Relaxed crystal structures

KFeIO6 (P312), relaxed in r2SCAN:
{"group": "P312", "cell": {"a": 5.009, "c": 6.019}, "sites": [["K", "1a", 0, 0, 0], ["Fe", "1d", "1/3", "2/3", 0.5], ["I", "1f", "2/3", "1/3", 0.5], ["O", "6l", 0.3843, -0.0027, 0.6773]]}

TiOI (Pmmn), relaxed in r2SCAN:
{"group": "Pmmn", "origin": 1, "cell": {"a": 3.819, "b": 3.719, "c": 9.398}, "sites": [["Ti", "2b", 0, 0.5, 0.092], ["O", "2a", 0, 0, 0.9595], ["I", "2a", 0, 0, 0.3115]]}

Sr3Fe2O5I2 (I4/mmm), relaxed in r2SCAN:
{"group": "I4/mmm", "cell": {"a": 3.983, "c": 28.793}, "sites": [["Sr", "2b", 0, 0, 0.5], ["Sr", "4e", 0, 0, 0.3722], ["Fe", "4e", 0, 0, 0.0646], ["O", "2a", 0, 0, 0], ["O", "8g", 0, 0.5, 0.0731], ["I", "4e", 0, 0, 0.1892]]}

Sr3Fe2O5I2 (I4/mmm), relaxed in r2SCAN+U:
{"group": "I4/mmm", "cell": {"a": 3.997, "c": 28.728}, "sites": [["Sr", "2b", 0, 0, 0.5], ["Sr", "4e", 0, 0, 0.372], ["Fe", "4e", 0, 0, 0.0651], ["O", "2a", 0, 0, 0], ["O", "8g", 0, 0.5, 0.0735], ["I", "4e", 0, 0, 0.1892]]}

Ca3Fe2O5I2 (I4/mmm), relaxed in r2SCAN:
{"group": "I4/mmm", "cell": {"a": 3.902, "c": 27.892}, "sites": [["Ca", "2b", 0, 0, 0.5], ["Ca", "4e", 0, 0, 0.3747], ["Fe", "4e", 0, 0, 0.0668], ["O", "2a", 0, 0, 0], ["O", "8g", 0, 0.5, 0.0752], ["I", "4e", 0, 0, 0.1864]]}

Sr3Co2O5I2 (C2/m), relaxed in r2SCAN:
{"group": "C2/m", "cell": {"a": 28.93, "b": 4.072, "c": 7.74, "beta": 97.67}, "sites": [["Sr", "2a", 0, 0, 0], ["Sr", "2c", 0, 0, 0.5], ["Sr", "4i", 0.1272, 0, 0.0614], ["Sr", "4i", 0.1271, 0, 0.5654], ["Co", "4i", 0.4351, 0, 0.2176], ["Co", "4i", 0.4369, 0, 0.7186], ["O", "4i", 0.0685, 0, 0.7841], ["O", "4i", 0.0716, 0, 0.2857], ["O", "4i", 0.4252, 0, 0.4541], ["O", "4i", 0.4252, 0, 0.9714], ["O", "4i", 0.4987, 0, 0.7494], ["I", "4i", 0.3103, 0, 0.1555], ["I", "4i", 0.3116, 0, 0.656]]}

Sr3Mo2O5I2 (I4/mmm), relaxed in r2SCAN:
{"group": "I4/mmm", "cell": {"a": 4.177, "c": 27.176}, "sites": [["Sr", "2b", 0, 0, 0.5], ["Sr", "4e", 0, 0, 0.3721], ["Mo", "4e", 0, 0, 0.0726], ["O", "2a", 0, 0, 0], ["O", "8g", 0, 0.5, 0.0743], ["I", "4e", 0, 0, 0.1876]]}

Ba3Mo2O5I2 (I4/mmm), relaxed in r2SCAN:
{"group": "I4/mmm", "cell": {"a": 4.275, "c": 27.834}, "sites": [["Ba", "2b", 0, 0, 0.5], ["Ba", "4e", 0, 0, 0.3679], ["Mo", "4e", 0, 0, 0.0709], ["O", "2a", 0, 0, 0], ["O", "8g", 0, 0.5, 0.0738], ["I", "4e", 0, 0, 0.1913]]}
